Relaxed point defects in OsIrTeSSbSe (Pc)

Each is one defect in a periodic cell, named by the atoms that it adds and removes. Nearby atoms may have rearranged, and its site needn't be the most stable one. Unless it was free, the lattice is the bulk crystal's, which may come from another functional.

S in place of one Os atom (Ir8Os7S9Sb8Se8Te8, charge +2), loosely relaxed in r2SCAN+rVV10:
48
Lattice="-5.9835 -6.1177 6.1243 5.9835 -6.1177 -6.1243 6.2961 -6.1177 6.1247" pbc="T T T"
Se 6.744 -8.389 -3.829
S 3.705 -3.812 -2.359
Sb 5.236 -6.904 -2.344
Se 6.819 -9.94 -0.777
Te 2.266 -6.956 -0.761
Os 3.046 -10.608 -0.118
Os 9.17 -10.589 -0.095
Os 3.031 -4.484 -0.087
Ir 6.034 -7.706 -0.016
S 3.843 -8.492 0.515
Sb 5.33 -11.438 0.731
Sb 5.332 -5.314 0.701
Se 0.688 -8.417 2.219
Te 2.358 -11.382 2.28
Te 8.508 -11.409 2.316
Se 6.862 -8.44 2.266
Te 2.31 -5.164 2.283
Os 9.245 -13.877 2.948
Os 3.105 -13.846 2.96
Ir 6.143 -10.684 3.095
Ir -0.021 -10.641 3.075
Ir -0.038 -4.525 3.079
S 3.292 -7.722 3.172
S -2.293 -3.826 3.725
S 3.849 -3.779 3.74
Sb 5.412 -13.069 3.773
Sb -0.741 -6.934 3.762
S 3.989 -10.138 3.89
Sb 5.551 -6.892 3.861
Se 6.991 -16.063 5.335
Te 2.418 -13.053 5.344
Se 0.862 -9.942 5.33
Se 7 -9.957 5.363
Te -3.688 -6.937 5.371
Te 2.413 -6.848 5.524
Os 3.201 -10.613 6.024
Ir 6.168 -13.827 6.126
Ir 0.078 -7.699 6.122
Ir 6.204 -7.704 6.169
S 3.908 -14.52 6.81
S -2.188 -8.422 6.808
S 3.956 -8.43 6.836
Sb 5.493 -17.524 6.861
Sb 5.487 -11.446 6.86
Te 2.501 -11.431 8.409
Se 0.93 -8.432 8.395
Os 3.223 -13.862 9.11
Ir 0.126 -10.656 9.187

S in place of one Os atom (Ir8Os7S9Sb8Se8Te8, charge +4, atomic moments summing to 1.7 μB), loosely relaxed in r2SCAN+rVV10:
48
Lattice="-5.9835 -6.1177 6.1243 5.9835 -6.1177 -6.1243 6.2961 -6.1177 6.1247" pbc="T T T"
Se 6.741 -8.387 -3.834
Sb 5.228 -6.928 -2.334
S 3.711 -3.83 -2.346
Se 6.82 -9.944 -0.759
Te 2.285 -6.98 -0.753
Os 3.036 -10.622 -0.114
Os 9.179 -10.583 -0.091
Os 3.038 -4.504 -0.066
Ir 6.04 -7.715 -0.007
S 3.833 -8.498 0.528
Sb 5.325 -11.439 0.744
Sb 11.478 -11.427 0.75
Sb 5.345 -5.333 0.712
Se 0.593 -8.438 2.229
Te 2.367 -11.403 2.282
Te 8.513 -11.422 2.322
Se 6.852 -8.436 2.278
Te 2.297 -5.05 2.273
Os 9.248 -13.898 2.947
Os 3.114 -13.885 2.962
Ir -0.011 -10.655 3.098
Ir 6.143 -10.688 3.11
Ir -0.047 -4.534 3.099
S 3.148 -7.543 3.155
S -2.293 -3.838 3.732
Sb 5.417 -13.091 3.769
Sb -0.745 -6.92 3.817
S 3.886 -3.793 3.781
S 4.004 -10.219 3.91
Sb 5.525 -6.897 3.865
Se 6.991 -16.08 5.346
Se 0.857 -9.947 5.346
Te 2.416 -13.068 5.351
Se 7.005 -9.969 5.369
Te -3.696 -6.954 5.381
Te 2.399 -6.836 5.542
Os 3.202 -10.591 6.009
Ir 6.182 -13.834 6.131
Ir 0.073 -7.709 6.146
Ir 6.187 -7.729 6.168
S 3.908 -14.525 6.805
S -2.177 -8.431 6.817
S 3.955 -8.438 6.848
Sb 5.488 -11.448 6.864
Te 2.51 -11.455 8.421
Se 0.939 -8.451 8.409
Os 3.236 -13.889 9.103
Ir 0.127 -10.673 9.199

S in place of one Os atom (Ir8Os7S9Sb8Se8Te8, charge +3, atomic moments summing to 0.8 μB), loosely relaxed in r2SCAN+rVV10:
48
Lattice="-5.9835 -6.1177 6.1243 5.9835 -6.1177 -6.1243 6.2961 -6.1177 6.1247" pbc="T T T"
Se 6.75 -8.381 -3.839
S 3.717 -3.814 -2.356
Sb 5.231 -6.919 -2.348
Se 6.825 -9.938 -0.774
Te 2.284 -6.956 -0.762
Os 3.041 -10.608 -0.118
Os 9.176 -10.587 -0.099
Os 3.034 -4.483 -0.092
Ir 6.043 -7.705 -0.014
S 3.845 -8.495 0.515
Sb 5.331 -11.431 0.737
Sb 5.331 -5.318 0.698
Se 0.617 -8.426 2.221
Te 2.369 -11.383 2.281
Te 8.515 -11.41 2.312
Se 6.867 -8.427 2.268
Te 2.305 -5.151 2.276
Os 9.243 -13.883 2.948
Os 3.107 -13.848 2.951
Ir 6.15 -10.671 3.102
Ir -0.009 -10.645 3.085
Ir -0.044 -4.51 3.08
S 3.244 -7.723 3.175
S -2.298 -3.826 3.728
S 3.847 -3.783 3.738
Sb 5.406 -13.07 3.765
Sb -0.732 -6.901 3.796
S 3.993 -10.141 3.895
Sb 5.54 -6.891 3.859
Se 6.991 -16.067 5.33
Te 2.424 -13.049 5.338
Se 0.867 -9.945 5.339
Se 7.006 -9.956 5.366
Te -3.689 -6.942 5.372
Te 2.415 -6.849 5.532
Os 3.203 -10.611 6.022
Ir 6.184 -13.824 6.121
Ir 0.077 -7.703 6.133
Ir 6.195 -7.714 6.162
S 3.909 -14.522 6.795
S -2.184 -8.423 6.808
S 3.952 -8.436 6.836
Sb 5.497 -17.531 6.861
Sb 5.487 -11.44 6.857
Te 2.503 -11.431 8.407
Se 0.932 -8.436 8.406
Os 3.242 -13.874 9.096
Ir 0.117 -10.661 9.182

S in place of one Os atom (Ir8Os7S9Sb8Se8Te8, charge +5, atomic moments summing to 0.8 μB), loosely relaxed in r2SCAN+rVV10:
48
Lattice="-5.9835 -6.1177 6.1243 5.9835 -6.1177 -6.1243 6.2961 -6.1177 6.1247" pbc="T T T"
Se 6.734 -8.381 -3.834
Sb 5.225 -6.923 -2.326
S 3.711 -3.823 -2.344
Se 6.816 -9.947 -0.759
Te 2.29 -6.98 -0.748
Os 3.025 -10.619 -0.109
Os 9.175 -10.578 -0.089
Os 3.04 -4.499 -0.063
Ir 6.042 -7.72 -0.001
S 3.832 -8.499 0.53
Sb 5.318 -11.438 0.74
Sb 11.472 -11.427 0.749
Sb 5.346 -5.338 0.714
Se 0.586 -8.439 2.225
Te 2.348 -11.426 2.267
Te 8.508 -11.418 2.325
Se 6.88 -8.433 2.269
Te 2.29 -4.998 2.265
Os 9.25 -13.897 2.946
Os 3.113 -13.897 2.952
Ir -0.016 -10.652 3.096
Ir 6.113 -10.655 3.116
Ir -0.055 -4.529 3.1
S 3.141 -7.53 3.174
S -2.294 -3.838 3.729
Sb 5.42 -13.114 3.763
Sb -0.736 -6.916 3.82
S 3.894 -3.8 3.794
S 4.028 -10.315 3.936
Sb 5.528 -6.899 3.864
Se 6.987 -16.078 5.344
Te 2.415 -13.078 5.349
Se 0.851 -9.947 5.347
Se 7.007 -9.962 5.37
Te -3.692 -6.957 5.377
Te 2.401 -6.835 5.541
Os 3.211 -10.569 5.981
Ir 6.183 -13.828 6.128
Ir 0.074 -7.711 6.147
Ir 6.186 -7.729 6.168
S 3.912 -14.524 6.799
S -2.167 -8.427 6.816
Sb 5.49 -11.444 6.867
S 3.958 -8.432 6.854
Te 2.513 -11.458 8.419
Se 0.95 -8.451 8.408
Os 3.244 -13.894 9.097
Ir 0.127 -10.672 9.196

S in place of one Os atom (Ir8Os7S9Sb8Se8Te8, charge -1, atomic moments summing to 0.7 μB), loosely relaxed in r2SCAN+rVV10:
48
Lattice="-5.9835 -6.1177 6.1243 5.9835 -6.1177 -6.1243 6.2961 -6.1177 6.1247" pbc="T T T"
Se 6.743 -8.416 -3.814
Sb 5.223 -6.898 -2.357
S 3.704 -3.804 -2.328
Se 6.827 -9.911 -0.773
Te 2.274 -6.944 -0.784
Os 3.036 -10.594 -0.17
Os 9.211 -10.485 -0.067
Os 3.026 -4.468 -0.07
Ir 6.016 -7.681 -0.03
S 3.821 -8.478 0.48
Sb 5.303 -11.42 0.746
Sb 5.307 -5.308 0.709
Te 2.288 -11.451 2.208
Te 8.494 -11.463 2.245
Se 0.727 -8.401 2.238
Se 6.889 -8.456 2.263
Te 2.298 -5.333 2.303
Os 3.103 -13.87 2.956
Os 9.238 -13.885 2.952
Ir 6.156 -10.687 3.106
Ir -0.04 -10.637 3.077
Ir -0.047 -4.525 3.09
S 3.491 -8.136 3.402
S -2.296 -3.816 3.734
Sb 5.403 -13.082 3.784
Sb -0.736 -6.939 3.79
S 3.82 -3.787 3.78
S 4.042 -10.129 3.935
Sb 5.558 -6.92 3.887
Se 6.983 -16.052 5.333
Te 2.4 -12.999 5.324
Se 0.863 -9.913 5.339
Se 7.01 -9.952 5.381
Te -3.704 -6.927 5.351
Te 2.293 -6.719 5.491
Os 3.215 -10.589 6.048
Ir 6.177 -13.81 6.14
Ir 0.011 -7.697 6.18
Ir 6.206 -7.701 6.18
S 3.929 -14.497 6.829
S -2.209 -8.441 6.844
S 3.935 -8.414 6.831
Sb 5.484 -17.518 6.869
Sb 5.486 -11.436 6.886
Te 2.478 -11.452 8.4
Se 0.924 -8.459 8.413
Os 3.244 -13.872 9.101
Ir 0.089 -10.672 9.202

S in place of one Sb atom (Ir8Os8S9Sb7Se8Te8, charge +1), relaxed in r2SCAN+rVV10:
48
Lattice="-5.9835 -6.1177 6.1243 5.9835 -6.1177 -6.1243 6.2961 -6.1177 6.1247" pbc="T T T"
S 3.698 -3.819 -2.355
Sb 5.247 -6.921 -2.329
Se 6.827 -9.945 -0.763
Te 2.278 -6.927 -0.748
Os 3.034 -10.604 -0.069
Os 9.156 -10.601 -0.059
Os 3.029 -4.483 -0.07
Ir 6.051 -7.709 0.053
Sb 5.33 -11.433 0.745
Sb 11.461 -11.413 0.724
S 3.803 -8.419 0.708
Sb 5.315 -5.331 0.741
Se 0.741 -2.263 2.22
Te 2.356 -11.407 2.301
Te 8.486 -11.419 2.314
Se 0.853 -8.381 2.328
Te 2.363 -5.278 2.319
Se 6.861 -8.354 2.353
Os 9.236 -13.88 3.001
Os 3.105 -13.847 2.969
Os 3.239 -7.694 3.046
Ir -0.002 -10.652 3.089
Ir 6.127 -10.623 3.096
Ir -0.026 -4.525 3.078
Sb 5.407 -13.045 3.806
S 3.882 -9.927 3.792
Sb -0.729 -6.922 3.799
S 5.384 -6.943 3.785
S -2.29 -3.825 3.768
S 3.836 -3.827 3.782
Te -3.722 -6.908 5.349
Se 6.992 -16.064 5.368
Te 2.427 -13.048 5.361
Se 0.844 -9.956 5.37
Se 6.99 -9.942 5.357
Te 2.45 -6.917 5.396
Os 3.181 -10.606 6.047
Ir 6.154 -7.667 6.042
Ir 6.215 -13.811 6.158
Ir 0.057 -7.712 6.154
S 3.929 -14.53 6.827
S -2.212 -8.412 6.817
S 3.914 -8.423 6.823
Sb 5.482 -11.427 6.858
Te 2.495 -11.435 8.42
Se 0.9 -8.488 8.452
Os 3.228 -13.854 9.104
Ir 0.098 -10.76 9.248

Te in place of one Sb atom (Ir18Os18S18Sb17Se18Te19, charge +1), relaxed in r2SCAN+rVV10:
108
Lattice="6.1398 -12.2353 0.0002 0.3126 -6.1177 12.2491 -12.4359 0 -6.1249" pbc="T T T"
Te -3.942 -11.43 -3.839
Se -5.514 -8.4 -3.829
Te -10.076 -5.304 -3.83
Se -11.669 -2.289 -3.833
Os -3.164 -7.734 -3.137
Os -9.32 -1.623 -3.142
Ir -6.29 -10.65 -3.039
Ir -6.301 -4.534 -3.039
S -2.433 -9.944 -2.346
Sb -7.02 -6.915 -2.321
S -8.568 -3.806 -2.349
Sb -7.017 -0.801 -2.325
Te -3.862 -13.047 -0.77
Se 0.697 -9.956 -0.767
Se -5.448 -9.944 -0.768
Te -10.003 -6.928 -0.776
Te -3.87 -6.919 -0.76
Se -11.589 -3.83 -0.771
Se -5.452 -3.827 -0.768
Te -3.863 -0.813 -0.77
Os -3.104 -10.609 -0.076
Os 3.042 -10.611 -0.082
Os -9.243 -4.494 -0.08
Os -3.104 -4.488 -0.077
Ir -6.223 -13.818 0.018
Ir -6.222 -7.697 0.024
Ir -0.087 -7.696 0.004
Ir -6.223 -1.581 0.02
Ir -0.081 -1.583 0.02
S -2.355 -14.545 0.71
Sb -6.936 -11.437 0.736
Sb -0.806 -11.439 0.737
Sb 5.345 -11.435 0.74
S -8.492 -8.426 0.706
S -2.365 -8.429 0.714
S 3.796 -8.434 0.711
Sb -6.944 -5.315 0.741
Sb -0.804 -5.306 0.746
S -2.353 -2.303 0.712
Se -5.374 -14.53 2.288
Se 0.767 -14.527 2.288
Te -3.786 -11.429 2.294
Te 2.359 -11.426 2.289
Se -5.378 -8.41 2.295
Se 0.76 -8.398 2.27
Te -9.925 -5.315 2.29
Te -3.786 -5.308 2.296
Os -3.025 -13.864 2.984
Os 3.115 -13.861 2.982
Os -9.17 -7.754 2.979
Os -3.025 -7.744 2.983
Os 3.118 -7.743 2.971
Ir -6.145 -10.657 3.085
Ir -0.003 -10.648 3.074
Ir -6.145 -4.535 3.086
Ir -0.002 -4.535 3.086
S -2.274 -16.046 3.771
Sb -6.862 -13.041 3.796
Sb -0.719 -13.035 3.792
Sb 5.418 -13.033 3.798
S -8.408 -9.926 3.778
S -2.277 -9.927 3.77
S 3.869 -9.926 3.769
Sb -6.868 -6.916 3.798
Sb -0.726 -6.914 3.8
S -2.274 -3.808 3.774
Te -3.702 -13.042 5.349
Se 0.857 -9.944 5.342
Se -5.29 -16.066 5.352
Se 0.846 -16.064 5.355
Te 2.439 -13.045 5.35
Se -5.294 -9.947 5.353
Te -9.843 -6.931 5.351
Te -3.712 -6.927 5.353
Os -2.946 -16.727 6.045
Os -9.084 -10.613 6.044
Os -2.947 -10.607 6.043
Os 3.199 -10.609 6.042
Os -2.947 -4.493 6.047
Ir -6.058 -13.816 6.143
Ir 0.077 -13.814 6.149
Ir -6.07 -7.702 6.143
Ir 0.072 -7.709 6.142
S -2.198 -14.547 6.825
S 3.943 -14.544 6.832
Sb -0.643 -11.425 6.839
S -8.339 -8.427 6.836
S -2.202 -8.424 6.831
Sb -6.782 -11.434 6.863
Sb -6.785 -5.321 6.86
Sb -0.643 -5.322 6.861
Se 0.935 -14.54 8.397
Te -3.631 -11.414 8.413
Te 2.529 -11.422 8.41
Se -5.22 -8.406 8.412
Se 0.914 -8.429 8.419
Te -3.623 -5.311 8.417
Os 3.256 -13.862 9.103
Os -2.87 -7.745 9.107
Ir 0.155 -16.763 9.208
Ir 6.294 -16.776 9.207
Ir 0.151 -10.67 9.209
S 4.025 -16.047 9.897
Te -0.562 -13.048 9.913
S -2.129 -9.921 9.9
Sb -0.569 -6.919 9.928
Te 2.613 -13.047 11.484
Se 1.008 -9.946 11.481

Se in place of one Sb atom (Ir18Os18S18Sb17Se19Te18, charge +1), relaxed in r2SCAN+rVV10:
108
Lattice="6.1398 -12.2353 0.0002 0.3126 -6.1177 12.2491 -12.4359 0 -6.1249" pbc="T T T"
Te -3.936 -11.421 -3.836
Se -5.475 -8.39 -3.82
Te -10.078 -5.302 -3.833
Se -11.669 -2.287 -3.832
Os -3.106 -7.717 -3.117
Os -9.319 -1.616 -3.14
Ir -6.283 -10.646 -3.035
Ir -6.302 -4.535 -3.037
S -2.417 -9.929 -2.337
Sb -7.014 -6.918 -2.323
S -8.569 -3.803 -2.349
Sb -7.013 -0.793 -2.327
Te -3.86 -13.046 -0.766
Se -5.445 -9.944 -0.764
Se 0.692 -9.947 -0.769
Te -10.004 -6.933 -0.777
Te -3.848 -6.911 -0.756
Se -11.592 -3.831 -0.771
Se -5.457 -3.824 -0.765
Te -3.863 -0.81 -0.769
Os -3.102 -10.605 -0.075
Os 3.036 -10.607 -0.08
Os -9.246 -4.496 -0.08
Os -3.112 -4.48 -0.068
Ir -6.223 -13.816 0.021
Ir -6.215 -7.697 0.021
Ir -0.111 -7.677 -0.044
Ir -6.225 -1.577 0.021
Ir -0.083 -1.58 0.023
S -2.356 -14.546 0.715
Sb -6.939 -11.436 0.738
Sb -0.806 -11.436 0.737
Sb 5.343 -11.429 0.743
S -8.494 -8.429 0.706
S -2.368 -8.423 0.707
S 3.791 -8.429 0.704
Sb -6.944 -5.317 0.741
Sb -0.811 -5.302 0.732
S -2.355 -2.299 0.715
Se 0.748 -8.391 2.236
Se -5.376 -14.533 2.29
Se 0.765 -14.524 2.291
Te -3.788 -11.431 2.295
Te 2.357 -11.421 2.293
Se -5.377 -8.408 2.295
Te -9.927 -5.325 2.288
Te -3.79 -5.305 2.301
Os -3.026 -13.865 2.991
Os 3.112 -13.856 2.983
Os -9.175 -7.765 2.982
Os -3.024 -7.743 2.987
Os 3.12 -7.739 2.961
Ir -6.148 -10.658 3.086
Ir -0.008 -10.645 3.072
Ir -6.149 -4.532 3.088
Ir -0.002 -4.536 3.082
S -2.277 -16.049 3.773
Sb -6.869 -13.045 3.796
Sb -0.718 -13.037 3.803
Sb 5.416 -13.031 3.8
S -8.413 -9.936 3.777
S -2.28 -9.927 3.77
S 3.87 -9.923 3.769
Sb -6.872 -6.917 3.799
Sb -0.724 -6.914 3.795
S -2.274 -3.807 3.772
Se 0.851 -9.958 5.345
Se -5.289 -16.065 5.353
Se 0.848 -16.063 5.361
Te -3.702 -13.042 5.356
Te 2.438 -13.049 5.355
Se -5.295 -9.946 5.355
Te -9.845 -6.93 5.353
Te -3.714 -6.928 5.354
Os -2.944 -16.726 6.048
Os -9.087 -10.612 6.042
Os -2.949 -10.608 6.046
Os 3.197 -10.613 6.043
Os -2.945 -4.496 6.044
Ir -6.057 -13.814 6.146
Ir -6.074 -7.701 6.146
Ir 0.069 -7.724 6.141
Ir 0.077 -13.818 6.172
S -2.184 -14.546 6.833
S 3.938 -14.547 6.834
S -8.342 -8.425 6.837
S -2.206 -8.427 6.834
Sb -6.783 -11.433 6.864
Sb -0.654 -11.438 6.854
Sb -6.784 -5.316 6.864
Sb -0.642 -5.332 6.859
Se 0.896 -14.5 8.441
Te -3.622 -11.41 8.424
Te 2.513 -11.434 8.41
Se 0.902 -8.467 8.43
Se -5.22 -8.405 8.414
Te -3.625 -5.305 8.416
Os 3.233 -13.864 9.101
Os -2.871 -7.742 9.109
Ir 6.295 -16.783 9.205
Ir 0.156 -16.742 9.212
Ir 0.128 -10.719 9.226
S 4.02 -16.051 9.9
Se -0.567 -13.057 9.908
S -2.134 -9.932 9.91
Sb -0.569 -6.927 9.929
Te 2.594 -13.036 11.471
Se 1.003 -9.947 11.481

Ir in place of one Os atom (Ir19Os17S18Sb18Se18Te18, charge +1), relaxed in r2SCAN+rVV10:
108
Lattice="6.1398 -12.2353 0.0002 0.3126 -6.1177 12.2491 -12.4359 0 -6.1249" pbc="T T T"
Te -3.948 -11.427 -3.84
Se -5.543 -8.406 -3.84
Te -10.081 -5.306 -3.835
Se -11.671 -2.287 -3.836
Ir -3.176 -7.745 -3.137
Os -9.321 -1.618 -3.144
Ir -6.295 -10.651 -3.038
Ir -6.301 -4.536 -3.04
S -8.57 -3.804 -2.355
S -2.419 -9.954 -2.332
Sb -7.025 -6.913 -2.323
Sb -7.017 -0.801 -2.325
Te -3.864 -13.048 -0.771
Se -5.45 -9.949 -0.767
Se 0.695 -9.949 -0.768
Te -10.002 -6.921 -0.776
Se -11.591 -3.825 -0.77
Se -5.454 -3.824 -0.769
Te -3.862 -0.813 -0.773
Te -3.859 -6.915 -0.743
Os -3.1 -10.603 -0.08
Os 3.039 -10.612 -0.081
Os -9.243 -4.486 -0.082
Os -3.102 -4.492 -0.087
Ir -6.225 -13.813 0.021
Ir -6.217 -7.696 0.014
Ir -0.094 -7.702 0.017
Ir -6.223 -1.579 0.02
Ir -0.084 -1.582 0.018
S -2.355 -14.54 0.712
Sb -6.945 -11.436 0.74
Sb -0.799 -11.434 0.739
Sb 5.339 -11.436 0.739
S -8.49 -8.422 0.705
S -2.351 -8.435 0.711
S 3.784 -8.429 0.707
Sb -6.944 -5.314 0.739
Sb -0.8 -5.312 0.742
S -2.355 -2.305 0.714
Se -5.378 -14.525 2.289
Se 0.764 -14.525 2.288
Te -3.788 -11.427 2.295
Te 2.354 -11.425 2.29
Se -5.378 -8.408 2.29
Se 0.766 -8.401 2.285
Te -9.928 -5.306 2.288
Te -3.783 -5.302 2.297
Os -3.028 -13.861 2.985
Os 3.112 -13.86 2.984
Os -9.165 -7.74 2.977
Os -3.027 -7.742 2.976
Os 3.116 -7.742 2.978
Ir -6.148 -10.652 3.083
Ir -0.003 -10.646 3.081
Ir -6.144 -4.535 3.083
Ir -0.002 -4.532 3.086
S -2.274 -16.046 3.77
Sb -6.867 -13.035 3.796
Sb -0.722 -13.032 3.792
Sb 5.415 -13.034 3.8
S -8.417 -9.923 3.772
S -2.276 -9.923 3.771
S 3.865 -9.927 3.772
Sb -6.864 -6.915 3.797
Sb -0.725 -6.914 3.798
S -2.272 -3.805 3.776
Te -3.713 -13.042 5.35
Se 0.852 -9.94 5.348
Te -9.848 -6.928 5.348
Se -5.296 -16.064 5.352
Se 0.846 -16.064 5.353
Te 2.432 -13.042 5.353
Se -5.295 -9.947 5.352
Te -3.707 -6.927 5.351
Os -9.092 -10.606 6.042
Os -2.948 -10.616 6.047
Os 3.196 -10.605 6.044
Os -2.948 -4.492 6.046
Os -2.948 -16.723 6.05
Ir -6.067 -13.813 6.143
Ir 0.068 -13.818 6.141
Ir -6.068 -7.701 6.139
Ir 0.074 -7.698 6.141
S -2.193 -14.552 6.81
S 3.937 -14.543 6.836
Sb -0.638 -11.429 6.847
S -8.34 -8.422 6.832
S -2.197 -8.423 6.831
Sb -6.792 -11.431 6.859
Sb -6.784 -5.32 6.86
Sb -0.646 -5.315 6.861
Se 0.912 -14.526 8.408
Te -3.632 -11.398 8.417
Te 2.509 -11.421 8.414
Se -5.222 -8.405 8.409
Se 0.92 -8.407 8.412
Te -3.629 -5.308 8.417
Os 3.261 -13.854 9.108
Os -2.871 -7.748 9.104
Ir 0.149 -16.766 9.209
Ir 6.289 -16.769 9.207
Ir 0.141 -10.65 9.2
S 4.018 -16.04 9.897
Sb -0.547 -13.029 9.928
S -2.117 -9.918 9.9
Sb -0.568 -6.915 9.922
Te 2.59 -13.044 11.481
Se 0.999 -9.946 11.474

Sb in place of one Te atom (Ir18Os18S18Sb19Se18Te17, charge -1), relaxed in r2SCAN+rVV10:
108
Lattice="6.1398 -12.2353 0.0002 0.3126 -6.1177 12.2491 -12.4359 0 -6.1249" pbc="T T T"
Sb -3.943 -11.426 -3.831
Se -5.529 -8.422 -3.835
Te -10.075 -5.311 -3.831
Se -11.657 -2.286 -3.834
Os -3.187 -7.725 -3.15
Os -9.31 -1.65 -3.135
Ir -6.31 -10.647 -3.035
Ir -6.297 -4.543 -3.038
S -2.441 -9.951 -2.368
Sb -7.02 -6.928 -2.332
S -8.563 -3.823 -2.348
Sb -7.024 -0.799 -2.332
Te -3.858 -13.041 -0.792
Se -5.447 -9.95 -0.778
Se 0.691 -9.947 -0.77
Te -10 -6.93 -0.772
Te -3.864 -6.927 -0.779
Se -11.584 -3.828 -0.775
Se -5.448 -3.829 -0.77
Te -3.862 -0.81 -0.772
Os -3.107 -10.615 -0.064
Os 3.04 -10.612 -0.079
Os -9.24 -4.503 -0.086
Os -3.101 -4.492 -0.079
Ir -6.219 -13.815 0.012
Ir -6.222 -7.702 0.019
Ir -0.085 -7.699 0.018
Ir -6.223 -1.58 0.016
Ir -0.076 -1.576 0.022
S -2.358 -14.545 0.707
Sb -6.941 -11.432 0.733
Sb -0.805 -11.437 0.737
S -8.494 -8.431 0.713
S -2.356 -8.429 0.709
S 3.786 -8.432 0.715
Sb -6.941 -5.322 0.734
Sb -0.8 -5.315 0.736
S -2.348 -2.306 0.71
Sb 5.35 -11.428 0.751
Se -5.372 -14.524 2.284
Se 0.768 -14.524 2.286
Te -3.79 -11.428 2.288
Te 2.357 -11.422 2.297
Se -5.377 -8.406 2.292
Se 0.758 -8.41 2.289
Te -9.917 -5.304 2.291
Te -3.783 -5.309 2.29
Os -3.024 -13.858 2.976
Os 3.118 -13.863 2.981
Os -9.164 -7.742 2.982
Os -3.025 -7.741 2.983
Os 3.102 -7.746 2.982
Ir -6.146 -10.653 3.085
Ir -0.008 -10.656 3.082
Ir -6.141 -4.533 3.074
Ir -0.001 -4.535 3.081
S -2.267 -16.035 3.759
Sb -6.861 -13.037 3.798
Sb -0.723 -13.038 3.798
Sb 5.423 -13.025 3.793
S -8.414 -9.921 3.777
S -2.278 -9.927 3.774
S 3.844 -9.92 3.783
Sb -6.864 -6.911 3.804
Sb -0.724 -6.915 3.8
S -2.269 -3.806 3.771
Se -5.285 -16.066 5.355
Se 0.846 -16.071 5.354
Te -3.702 -13.045 5.351
Te 2.434 -13.049 5.351
Se -5.293 -9.945 5.357
Se 0.84 -9.949 5.357
Te -9.837 -6.912 5.359
Te -3.708 -6.924 5.352
Os -2.935 -16.718 6.023
Os -9.082 -10.612 6.044
Os -2.945 -10.605 6.048
Os -2.942 -4.489 6.043
Ir -6.065 -13.819 6.143
Ir 0.074 -13.82 6.142
Os 3.183 -10.613 6.051
Ir -6.065 -7.695 6.15
Ir 0.074 -7.698 6.145
S -2.202 -14.554 6.833
S 3.945 -14.542 6.836
S -8.336 -8.425 6.848
S -2.195 -8.423 6.835
Sb -6.782 -11.438 6.865
Sb -0.648 -11.44 6.866
Sb -6.802 -5.317 6.87
Sb -0.641 -5.313 6.862
Se 0.922 -14.528 8.413
Te -3.63 -11.431 8.412
Te 2.511 -11.428 8.421
Se -5.213 -8.41 8.419
Se 0.922 -8.406 8.417
Te -3.624 -5.311 8.412
Os 3.271 -13.862 9.108
Os -2.86 -7.74 9.107
Ir 0.17 -16.777 9.206
Ir 6.296 -16.768 9.208
Ir 0.153 -10.653 9.212
S 4.027 -16.045 9.899
Sb -0.571 -13.039 9.92
S -2.118 -9.926 9.897
Sb -0.561 -6.913 9.929
Te 2.591 -13.047 11.479
Se 1.008 -9.943 11.481
